Relaxed structures from a DFT study of interstitial Na at the coherent twin boundary on (111) in GaSb (F-43m)

They can include metastable forms and reference structures, such as a clean host or a free molecule. Learned potentials proposed many of the starting structures, and made any amorphous part.

A guest at one site (Ga120NaSb120, charge +1), relaxed in r2SCAN:
241
Lattice="13.009 -7.5107 0 0 15.0215 0 0 0 35.4334" pbc="T T T"
Na 2.167 1.254 1.753
Sb 10.831 -3.748 2.639
Sb 8.7 0.003 2.635
Sb 12.993 0.026 2.635
Sb 10.827 3.732 2.636
Sb 6.512 3.762 2.639
Sb 4.351 7.536 2.636
Sb 8.643 7.515 2.635
Sb 6.516 11.243 2.635
Sb 2.167 11.258 2.639
Sb 4.458 -0.069 2.693
Sb 2.167 3.899 2.693
Sb 12.885 7.441 2.693
Ga 10.853 -1.251 3.544
Ga 8.664 2.496 3.544
Ga 13.004 2.518 3.544
Ga 6.492 6.259 3.544
Ga 4.341 10.028 3.543
Ga 8.68 10.007 3.544
Ga 12.982 -4.99 3.558
Ga 6.625 -1.319 3.586
Ga 4.363 2.521 3.558
Ga 10.72 6.192 3.586
Ga 2.168 6.4 3.586
Ga 2.168 13.741 3.558
Sb 8.671 -5.007 6.191
Sb 13.007 -5.005 6.201
Sb 2.167 -1.253 6.202
Sb 6.514 -1.257 6.22
Sb 10.84 -1.249 6.191
Sb 4.337 2.505 6.202
Sb 8.674 2.504 6.192
Sb 13.007 2.504 6.192
Sb 2.168 6.272 6.22
Sb 6.504 6.262 6.192
Sb 10.83 6.254 6.22
Sb 4.337 10.015 6.191
Ga 10.835 -6.254 7.087
Ga 8.685 -2.509 7.097
Ga 13.004 -2.499 7.087
Ga 2.168 1.253 7.086
Ga 6.51 1.256 7.087
Ga 10.841 1.253 7.085
Ga 4.342 5.012 7.087
Ga 8.66 5.002 7.097
Ga 2.168 8.778 7.097
Ga 6.504 8.764 7.085
Ga 0 12.512 7.087
Ga 4.337 12.513 7.087
Sb 4.337 -2.504 9.754
Sb 8.677 -2.507 9.76
Sb 2.168 1.251 9.753
Sb 6.504 1.251 9.754
Sb 10.84 1.251 9.752
Sb 0 5.007 9.754
Sb 4.335 5.007 9.754
Sb 8.668 5.004 9.76
Sb 13.008 5.007 9.754
Sb 2.168 8.767 9.76
Sb 6.504 8.762 9.752
Sb 10.84 8.761 9.754
Ga 6.505 -1.254 10.64
Ga 10.842 -1.251 10.643
Ga -0.001 2.503 10.64
Ga 4.336 2.503 10.64
Ga 8.672 2.5 10.643
Ga 13.006 2.504 10.643
Ga 2.167 6.26 10.64
Ga 6.501 6.26 10.643
Ga 10.838 6.257 10.64
Ga 4.338 10.015 10.643
Ga 8.672 10.011 10.643
Ga 2.167 13.768 10.64
Sb 8.674 -5.009 13.29
Sb 2.169 -1.252 13.287
Sb 6.506 -1.252 13.287
Sb 10.843 -1.252 13.29
Sb 0.001 2.503 13.287
Sb 4.337 2.503 13.287
Sb 8.674 2.502 13.29
Sb 2.169 6.259 13.287
Sb 6.505 6.259 13.29
Sb 10.842 6.258 13.287
Sb 0 10.014 13.29
Sb 4.338 10.014 13.29
Ga 6.505 -3.756 14.17
Ga 10.842 -3.756 14.169
Ga 0 -0.001 14.169
Ga 4.337 -0.001 14.169
Ga 8.673 -0.002 14.17
Ga 2.169 3.755 14.169
Ga 6.505 3.754 14.169
Ga 10.841 3.755 14.17
Ga 0.001 7.51 14.17
Ga 4.336 7.51 14.17
Ga 8.673 7.509 14.17
Ga 2.169 11.265 14.169
Sb 6.506 -3.756 16.821
Sb 10.842 -3.756 16.821
Sb 0.001 -0.001 16.82
Sb 4.338 -0.001 16.82
Sb 8.674 -0.001 16.821
Sb 2.169 3.755 16.82
Sb 6.505 3.754 16.821
Sb 10.842 3.755 16.821
Sb 0.002 7.51 16.821
Sb 4.337 7.51 16.821
Sb 8.674 7.51 16.821
Sb 2.169 11.266 16.821
Ga 10.842 -6.26 17.702
Ga 4.337 -2.504 17.702
Ga 8.674 -2.505 17.702
Ga 2.169 1.251 17.701
Ga 6.505 1.251 17.702
Ga 10.842 1.251 17.7
Ga 0.001 5.006 17.702
Ga 4.337 5.006 17.702
Ga 8.673 5.006 17.702
Ga 2.169 8.762 17.702
Ga 6.505 8.761 17.7
Ga 0.001 12.517 17.702
Sb 10.842 -6.26 20.354
Sb 4.338 -2.504 20.355
Sb 8.674 -2.504 20.354
Sb 2.169 1.251 20.354
Sb 6.506 1.251 20.354
Sb 10.842 1.251 20.352
Sb 0.001 5.007 20.355
Sb 4.337 5.007 20.355
Sb 8.674 5.006 20.355
Sb 2.169 8.762 20.355
Sb 6.506 8.762 20.352
Sb 0.001 12.517 20.355
Ga 8.673 -5.009 21.233
Ga 2.169 -1.253 21.234
Ga 6.506 -1.253 21.234
Ga 10.842 -1.252 21.233
Ga 0.001 2.503 21.234
Ga 4.337 2.503 21.234
Ga 8.674 2.502 21.233
Ga 2.169 6.259 21.234
Ga 6.505 6.259 21.233
Ga 10.841 6.258 21.234
Ga 0 10.013 21.233
Ga 4.338 10.013 21.233
Sb 8.672 -5.008 23.885
Sb 2.169 -1.252 23.887
Sb 6.506 -1.252 23.886
Sb 10.842 -1.25 23.885
Sb 0.001 2.504 23.887
Sb 4.338 2.504 23.887
Sb 8.675 2.503 23.885
Sb 2.169 6.26 23.887
Sb 6.506 6.261 23.885
Sb 10.841 6.259 23.887
Sb 0 10.013 23.885
Sb 4.339 10.013 23.885
Ga 6.505 -3.756 24.771
Ga 10.839 -3.754 24.765
Ga 0 -0.001 24.768
Ga 4.337 -0.001 24.768
Ga 8.673 0 24.771
Ga 2.169 3.756 24.768
Ga 6.507 3.757 24.765
Ga 10.841 3.755 24.771
Ga 0 7.51 24.771
Ga 4.337 7.51 24.771
Ga 8.673 7.511 24.771
Ga 2.169 11.263 24.765
Sb 6.505 -3.754 27.444
Sb 10.835 -3.75 27.437
Sb -0.001 0 27.442
Sb 4.339 0.001 27.442
Sb 8.674 0.002 27.444
Sb 2.169 3.759 27.442
Sb 6.512 3.761 27.437
Sb 10.843 3.756 27.445
Sb 0 7.512 27.445
Sb 4.338 7.512 27.445
Sb 8.674 7.513 27.445
Sb 2.169 11.26 27.437
Ga 8.673 -5.005 28.328
Ga 13.003 -5.001 28.31
Ga 6.507 -1.251 28.327
Ga 10.842 -1.249 28.328
Ga 4.345 2.51 28.31
Ga 8.676 2.505 28.328
Ga 2.17 6.262 28.327
Ga 6.507 6.262 28.328
Ga 10.841 6.26 28.327
Ga 0.001 10.015 28.328
Ga 4.339 10.015 28.328
Ga 2.17 13.763 28.31
Sb 8.67 -5.005 30.983
Sb 12.985 -4.992 30.963
Sb 6.508 -1.252 30.982
Sb 10.839 -1.249 30.982
Sb 4.36 2.519 30.963
Sb 8.675 2.506 30.982
Sb 2.168 6.265 30.982
Sb 6.506 6.262 30.983
Sb 10.837 6.259 30.982
Sb -0.001 10.013 30.983
Sb 4.337 10.014 30.982
Sb 2.168 13.744 30.963
Ga 2.168 1.254 31.718
Ga 4.345 -2.505 31.863
Ga 8.675 -2.503 31.866
Ga 6.512 1.249 31.863
Ga 10.841 1.254 31.866
Ga 0.001 5.018 31.863
Ga 4.336 5.018 31.863
Ga 8.671 5.008 31.867
Ga 13.001 5.005 31.863
Ga 2.169 8.767 31.867
Ga 6.504 8.764 31.866
Ga 10.834 8.76 31.863
Sb 2.167 1.254 34.378
Sb 10.827 -6.252 34.522
Sb 8.674 -2.502 34.524
Sb 12.998 -2.493 34.522
Sb 6.517 1.259 34.522
Sb 10.84 1.254 34.525
Sb 4.346 5.018 34.522
Sb 8.67 5.008 34.524
Sb 13.006 4.996 34.522
Sb 2.168 8.767 34.524
Sb 6.504 8.765 34.525
Sb 4.338 12.506 34.522
Ga 6.512 -3.755 35.411
Ga 10.839 -3.752 35.416
Ga 4.366 -0.015 35.393
Ga 8.678 -0.003 35.411
Ga 2.168 3.793 35.394
Ga 6.506 3.759 35.417
Ga 10.833 3.756 35.411
Ga 0.002 7.521 35.411
Ga 4.334 7.521 35.411
Ga 8.667 7.508 35.411
Ga 12.979 7.496 35.393
Ga 2.168 11.266 35.416

A guest at one site (Ga120NaSb120, charge +1), relaxed in r2SCAN:
241
Lattice="13.009 -7.5107 0 0 15.0215 0 0 0 35.4334" pbc="T T T"
Sb 0.001 0.001 2.485
Sb 6.507 -3.756 2.631
Sb 10.83 -3.746 2.629
Sb 4.35 0.006 2.629
Sb 8.673 0.001 2.632
Sb 10.839 3.742 2.629
Sb 2.179 3.765 2.629
Sb 6.503 3.755 2.63
Sb 0 7.514 2.631
Sb 4.336 7.512 2.631
Sb 8.659 7.517 2.629
Sb 2.171 11.253 2.628
Ga 8.671 -5.005 3.523
Ga 2.2 -1.268 3.498
Ga 6.512 -1.256 3.518
Ga 10.844 -1.243 3.518
Ga 0.001 2.54 3.499
Ga 4.339 2.506 3.523
Ga 8.666 2.503 3.518
Ga 10.811 6.243 3.497
Ga 2.167 6.268 3.517
Ga 6.499 6.254 3.517
Ga 0.001 10.013 3.523
Ga 4.345 10.013 3.517
Na 0.001 0 5.294
Sb 8.663 -5.001 6.178
Sb 2.293 -1.324 6.228
Sb 6.534 -1.25 6.174
Sb 10.826 -1.228 6.174
Sb 4.347 2.509 6.178
Sb 8.66 2.479 6.174
Sb 0 2.647 6.228
Sb 10.716 6.187 6.227
Sb 2.184 6.283 6.174
Sb 6.476 6.261 6.174
Sb 0 10.003 6.177
Sb 4.349 9.989 6.174
Ga 10.814 -6.243 7.098
Ga 4.458 -2.573 7.129
Ga 8.687 -2.504 7.088
Ga 6.498 1.242 7.088
Ga 2.197 1.267 7.097
Ga 10.836 1.264 7.087
Ga 8.553 4.939 7.129
Ga 4.324 5.007 7.087
Ga 0.001 5.147 7.129
Ga 2.175 8.775 7.087
Ga 6.512 8.752 7.087
Ga 0.001 12.487 7.098
Sb 10.837 -6.257 9.76
Sb 4.348 -2.511 9.781
Sb 8.676 -2.504 9.754
Sb 6.502 1.248 9.754
Sb 2.172 1.253 9.76
Sb 10.839 1.254 9.754
Sb 0 5.021 9.781
Sb 4.332 5.006 9.754
Sb 8.66 4.999 9.781
Sb 2.169 8.765 9.754
Sb 6.506 8.759 9.754
Sb 0 12.513 9.76
Ga 2.168 -1.253 10.641
Ga -0.001 2.503 10.641
Ga 4.34 2.505 10.649
Ga 10.839 6.258 10.641
Ga -0.001 10.008 10.648
Ga 8.667 10.016 10.649
Ga 6.515 -1.25 10.654
Ga 10.832 -1.244 10.654
Ga 8.668 2.492 10.654
Ga 2.175 6.266 10.654
Ga 6.492 6.261 10.654
Ga 4.339 10.003 10.654
Sb 8.672 -5.007 13.295
Sb 2.17 -1.253 13.29
Sb 6.508 -1.252 13.299
Sb 10.839 -1.25 13.299
Sb 0 2.505 13.29
Sb 4.337 2.504 13.294
Sb 8.672 2.5 13.299
Sb 2.171 6.261 13.299
Sb 6.501 6.259 13.299
Sb 10.839 6.257 13.29
Sb 0 10.013 13.294
Sb 4.338 10.011 13.299
Ga 6.504 -3.756 14.179
Ga 10.84 -3.755 14.176
Ga 0 -0.001 14.17
Ga 4.337 -0.001 14.175
Ga 8.672 -0.001 14.186
Ga 2.168 3.755 14.176
Ga 6.504 3.754 14.179
Ga 10.84 3.754 14.175
Ga 0 7.51 14.179
Ga 4.336 7.51 14.186
Ga 8.671 7.51 14.175
Ga 2.168 11.265 14.175
Sb 6.505 -3.756 16.828
Sb 10.841 -3.756 16.826
Sb 0 0 16.822
Sb 4.336 0 16.826
Sb 8.673 0 16.834
Sb 2.168 3.755 16.826
Sb 6.504 3.755 16.828
Sb 10.841 3.755 16.826
Sb 0 7.511 16.828
Sb 4.336 7.51 16.834
Sb 8.673 7.51 16.826
Sb 2.168 11.266 16.826
Ga 10.841 -6.26 17.707
Ga 4.336 -2.504 17.709
Ga 8.673 -2.505 17.71
Ga 2.167 1.251 17.707
Ga 6.502 1.251 17.71
Ga 10.841 1.252 17.71
Ga -0.001 5.006 17.709
Ga 4.335 5.005 17.71
Ga 8.672 5.007 17.709
Ga 2.167 8.763 17.71
Ga 6.505 8.762 17.71
Ga -0.001 12.518 17.707
Sb 10.841 -6.259 20.359
Sb 4.336 -2.504 20.36
Sb 8.673 -2.504 20.361
Sb 2.167 1.251 20.359
Sb 6.503 1.252 20.361
Sb 10.841 1.252 20.361
Sb 0 5.007 20.361
Sb 4.336 5.006 20.361
Sb 8.673 5.007 20.36
Sb 2.168 8.763 20.361
Sb 6.505 8.763 20.361
Sb 0 12.518 20.359
Ga 8.673 -5.008 21.242
Ga 2.167 -1.252 21.241
Ga 6.504 -1.252 21.24
Ga 10.84 -1.252 21.24
Ga -0.001 2.503 21.241
Ga 4.335 2.503 21.242
Ga 8.672 2.503 21.24
Ga 2.167 6.259 21.24
Ga 6.504 6.258 21.24
Ga 10.84 6.259 21.241
Ga -0.001 10.015 21.241
Ga 4.336 10.014 21.24
Sb 8.673 -5.007 23.893
Sb 2.168 -1.251 23.892
Sb 6.505 -1.251 23.891
Sb 10.84 -1.251 23.892
Sb 0 2.504 23.892
Sb 4.336 2.504 23.893
Sb 8.673 2.504 23.891
Sb 2.168 6.259 23.891
Sb 6.504 6.26 23.891
Sb 10.841 6.259 23.892
Sb 0 10.015 23.893
Sb 4.336 10.014 23.891
Ga 6.503 -3.755 24.775
Ga 10.84 -3.755 24.776
Ga -0.001 0 24.777
Ga 4.336 0 24.776
Ga 8.672 0 24.776
Ga 2.167 3.756 24.776
Ga 6.504 3.756 24.775
Ga 10.84 3.755 24.776
Ga -0.001 7.51 24.775
Ga 4.336 7.511 24.776
Ga 8.672 7.51 24.776
Ga 2.168 11.266 24.776
Sb 6.503 -3.753 27.446
Sb 10.841 -3.754 27.448
Sb 0.001 0.001 27.449
Sb 4.338 0.001 27.448
Sb 8.673 0.001 27.449
Sb 2.169 3.757 27.448
Sb 6.507 3.758 27.446
Sb 10.841 3.756 27.447
Sb 0.001 7.509 27.446
Sb 4.337 7.512 27.448
Sb 8.673 7.512 27.448
Sb 2.169 11.267 27.447
Ga 8.671 -5.004 28.326
Ga 2.17 -1.25 28.33
Ga 10.842 -1.25 28.332
Ga 6.506 -1.25 28.332
Ga 0.001 2.506 28.33
Ga 4.34 2.507 28.326
Ga 8.674 2.505 28.332
Ga 2.17 6.26 28.332
Ga 6.506 6.261 28.331
Ga 10.841 6.26 28.33
Ga 0.001 10.013 28.326
Ga 4.337 10.016 28.331
Sb 8.666 -5.002 30.977
Sb 2.17 -1.252 30.982
Sb 6.505 -1.25 30.985
Sb 10.84 -1.251 30.985
Sb 0 2.507 30.983
Sb 4.343 2.509 30.977
Sb 8.673 2.505 30.985
Sb 2.169 6.26 30.985
Sb 6.505 6.261 30.985
Sb 10.839 6.259 30.982
Sb 0 10.008 30.977
Sb 4.336 10.015 30.985
Ga 10.834 -6.253 31.846
Ga 2.176 1.258 31.846
Ga 0.001 12.511 31.846
Ga 4.338 -2.503 31.863
Ga 8.673 -2.501 31.864
Ga 6.506 1.253 31.864
Ga 10.841 1.252 31.864
Ga 0.001 5.01 31.864
Ga 4.337 5.01 31.864
Ga 8.672 5.008 31.863
Ga 2.169 8.763 31.864
Ga 6.504 8.764 31.864
Sb 10.817 -6.244 34.502
Sb 4.34 -2.504 34.521
Sb 8.671 -2.501 34.522
Sb 2.192 1.267 34.502
Sb 6.507 1.254 34.522
Sb 10.841 1.251 34.521
Sb 0 5.012 34.522
Sb 4.338 5.01 34.522
Sb 8.67 5.006 34.521
Sb 2.169 8.761 34.521
Sb 6.502 8.764 34.521
Sb 0 12.492 34.502
Ga 0.001 0.002 35.258
Ga 6.508 -3.755 35.406
Ga 10.842 -3.745 35.404
Ga 4.345 -0.004 35.403
Ga 8.674 0.001 35.407
Ga 2.169 3.766 35.404
Ga 6.503 3.756 35.406
Ga 10.834 3.753 35.403
Ga 0.001 7.515 35.406
Ga 4.337 7.512 35.406
Ga 8.666 7.507 35.403
Ga 2.177 11.264 35.403

A guest at one site (Ga120NaSb120, charge +1), relaxed in r2SCAN:
241
Lattice="13.009 -7.5107 0 0 15.0215 0 0 0 35.4334" pbc="T T T"
Sb 13.008 -7.511 2.627
Sb 6.504 -3.755 2.63
Sb 10.834 -3.751 2.622
Sb 4.338 0 2.627
Sb 8.673 0.002 2.63
Sb 2.168 3.758 2.626
Sb 6.512 3.76 2.622
Sb 10.842 3.755 2.63
Sb -0.001 7.511 2.63
Sb 4.337 7.511 2.63
Sb 8.673 7.512 2.63
Sb 2.168 11.258 2.622
Ga 8.672 -5.006 3.51
Ga 13.002 -5.002 3.49
Ga 6.506 -1.252 3.507
Ga 10.841 -1.25 3.51
Ga 4.344 2.509 3.49
Ga 8.674 2.505 3.51
Ga 2.169 6.261 3.507
Ga 6.506 6.261 3.51
Ga 10.841 6.259 3.508
Ga 0 10.014 3.51
Ga 4.338 10.014 3.51
Ga 2.169 13.762 3.491
Sb 12.986 -4.993 6.145
Sb 4.361 2.518 6.145
Sb 2.169 13.742 6.146
Sb 8.671 -5.006 6.166
Sb 6.508 -1.253 6.163
Sb 10.84 -1.25 6.166
Sb 8.676 2.505 6.166
Sb 2.169 6.263 6.163
Sb 6.508 6.26 6.166
Sb 10.839 6.258 6.164
Sb 0.001 10.012 6.166
Sb 4.338 10.012 6.166
Ga 2.17 1.252 6.904
Ga 4.346 -2.507 7.051
Ga 8.675 -2.503 7.054
Ga 6.513 1.247 7.051
Ga 10.842 1.253 7.054
Ga 0.003 5.017 7.05
Ga 4.337 5.017 7.051
Ga 8.673 5.007 7.054
Ga 13.003 5.004 7.051
Ga 2.17 8.765 7.054
Ga 6.506 8.763 7.055
Ga 10.835 8.758 7.051
Sb 2.169 1.251 9.582
Sb 8.671 -2.502 9.729
Sb 13.007 -2.49 9.727
Sb 6.519 1.248 9.727
Sb 10.842 1.252 9.731
Sb 4.341 5.02 9.728
Sb 8.677 5.009 9.73
Sb 13 4.998 9.728
Sb 2.169 8.759 9.73
Sb 6.506 8.762 9.731
Sb 10.829 8.759 9.727
Sb 4.348 12.508 9.728
Ga 8.667 -5.002 10.62
Ga 12.98 -4.99 10.603
Ga 6.506 -1.253 10.624
Ga 10.833 -1.25 10.62
Ga 4.367 2.52 10.602
Ga 8.679 2.509 10.62
Ga 2.169 6.259 10.625
Ga 6.513 6.26 10.62
Ga 10.841 6.258 10.625
Ga 0.003 10.006 10.62
Ga 4.335 10.005 10.621
Ga 2.169 13.734 10.603
Na 2.17 1.251 12.389
Sb 12.888 -4.936 13.332
Sb 6.515 -1.257 13.277
Sb 10.83 -1.226 13.274
Sb 8.703 2.502 13.275
Sb 12.995 2.48 13.275
Sb 4.461 2.574 13.331
Sb 2.17 6.269 13.277
Sb 6.519 6.284 13.275
Sb 10.834 6.254 13.278
Sb 4.354 9.991 13.275
Sb 8.646 10.013 13.274
Sb 2.17 13.627 13.332
Ga 10.722 -3.686 14.224
Ga 4.365 -0.016 14.196
Ga 8.666 0.01 14.182
Ga 13.006 -0.012 14.182
Ga 2.17 3.786 14.195
Ga 6.626 3.824 14.225
Ga 10.854 3.757 14.182
Ga 4.342 7.498 14.182
Ga 8.682 7.52 14.182
Ga 12.984 7.495 14.196
Ga 2.169 11.126 14.225
Ga 6.493 11.268 14.182
Sb 6.505 -3.757 16.832
Sb -0.001 -0.001 16.841
Sb 4.339 -0.001 16.842
Sb 8.675 0.001 16.831
Sb 2.169 3.757 16.841
Sb 10.842 3.754 16.832
Sb 0 7.511 16.832
Sb 4.338 7.511 16.832
Sb 8.672 7.512 16.832
Sb 10.831 -3.75 16.86
Sb 6.516 3.761 16.861
Sb 2.169 11.254 16.861
Ga 4.342 -2.507 17.724
Ga 8.661 -2.497 17.733
Ga 6.511 1.248 17.723
Ga 2.169 1.251 17.722
Ga 10.841 1.252 17.72
Ga 0.001 5.013 17.723
Ga 4.336 5.013 17.723
Ga 8.685 5.014 17.733
Ga 13.003 5.004 17.724
Ga 2.168 8.748 17.733
Ga 6.505 8.762 17.721
Ga 10.836 8.759 17.723
Sb 10.84 -6.258 20.373
Sb 4.336 -2.504 20.373
Sb 8.668 -2.501 20.379
Sb 2.168 1.252 20.371
Sb 6.505 1.252 20.373
Sb 10.841 1.252 20.37
Sb -0.001 5.007 20.373
Sb 4.337 5.007 20.373
Sb 8.677 5.01 20.379
Sb 2.168 8.757 20.38
Sb 6.504 8.763 20.37
Sb 0 12.517 20.374
Ga 8.67 -5.007 21.255
Ga 2.167 -1.252 21.254
Ga 6.501 -1.25 21.26
Ga 10.839 -1.251 21.255
Ga -0.001 2.504 21.254
Ga 4.336 2.503 21.254
Ga 8.673 2.504 21.255
Ga 13.007 2.502 21.256
Ga 2.167 6.255 21.26
Ga 6.504 6.26 21.255
Ga 10.843 6.261 21.26
Ga 4.336 10.013 21.256
Sb 8.671 -5.007 23.904
Sb 2.167 -1.251 23.903
Sb 6.502 -1.251 23.907
Sb 10.84 -1.251 23.904
Sb -0.001 2.504 23.903
Sb 4.335 2.504 23.903
Sb 8.672 2.504 23.904
Sb 13.008 2.504 23.904
Sb 2.167 6.258 23.907
Sb 6.503 6.26 23.904
Sb 10.841 6.26 23.907
Sb 4.335 10.015 23.904
Ga 6.503 -3.755 24.791
Ga 10.839 -3.755 24.789
Ga -0.001 0.001 24.791
Ga 4.334 0.001 24.791
Ga 8.671 0 24.79
Ga 13.007 0 24.79
Ga 2.166 3.754 24.791
Ga 6.503 3.755 24.789
Ga 10.839 3.755 24.791
Ga 4.335 7.511 24.791
Ga 8.671 7.511 24.791
Ga 2.166 11.266 24.79
Sb 6.504 -3.754 27.459
Sb 10.84 -3.754 27.458
Sb 0 0.001 27.459
Sb 4.335 0.001 27.459
Sb 8.672 0.001 27.459
Sb 2.167 3.756 27.459
Sb 6.503 3.756 27.458
Sb 10.84 3.756 27.459
Sb -0.001 7.512 27.459
Sb 4.336 7.512 27.459
Sb 8.672 7.512 27.459
Sb 2.167 11.267 27.459
Ga 8.673 -5.006 28.343
Ga 2.168 -1.251 28.344
Ga 6.504 -1.25 28.342
Ga 10.84 -1.25 28.343
Ga 0 2.505 28.344
Ga 4.336 2.505 28.344
Ga 8.672 2.505 28.343
Ga 2.168 6.26 28.342
Ga 6.504 6.26 28.343
Ga 10.841 6.261 28.343
Ga 0 10.016 28.344
Ga 4.336 10.016 28.344
Sb 8.671 -5.006 30.993
Sb 13.007 -5.006 30.994
Sb 2.167 -1.252 30.994
Sb 6.502 -1.251 30.992
Sb 10.839 -1.251 30.993
Sb 4.335 2.504 30.994
Sb 8.671 2.504 30.993
Sb 13.008 2.504 30.993
Sb 2.167 6.259 30.992
Sb 6.503 6.26 30.993
Sb 10.84 6.26 30.992
Sb 4.335 10.014 30.993
Ga 10.84 -6.258 31.872
Ga 4.336 -2.503 31.872
Ga 8.67 -2.502 31.871
Ga 2.167 1.253 31.872
Ga 6.504 1.253 31.872
Ga 10.84 1.253 31.873
Ga -0.001 5.008 31.872
Ga 4.336 5.008 31.872
Ga 8.673 5.009 31.871
Ga 2.167 8.762 31.871
Ga 6.504 8.763 31.873
Ga -0.001 12.518 31.872
Sb 10.839 -6.258 34.526
Sb 4.335 -2.504 34.526
Sb 8.669 -2.501 34.525
Sb 13.007 -2.503 34.526
Sb 2.167 1.252 34.527
Sb 6.504 1.253 34.526
Sb 10.84 1.252 34.527
Sb 4.336 5.008 34.526
Sb 8.674 5.009 34.525
Sb 2.167 8.76 34.525
Sb 6.504 8.763 34.528
Sb -0.001 12.518 34.526
Ga 6.504 -3.755 35.407
Ga 10.837 -3.753 35.401
Ga -0.001 0 35.404
Ga 4.336 0.001 35.404
Ga 8.672 0.001 35.407
Ga 2.168 3.757 35.404
Ga 6.507 3.758 35.401
Ga 10.841 3.756 35.407
Ga -0.001 7.511 35.407
Ga 4.337 7.511 35.407
Ga 8.673 7.512 35.407
Ga 2.168 11.263 35.401
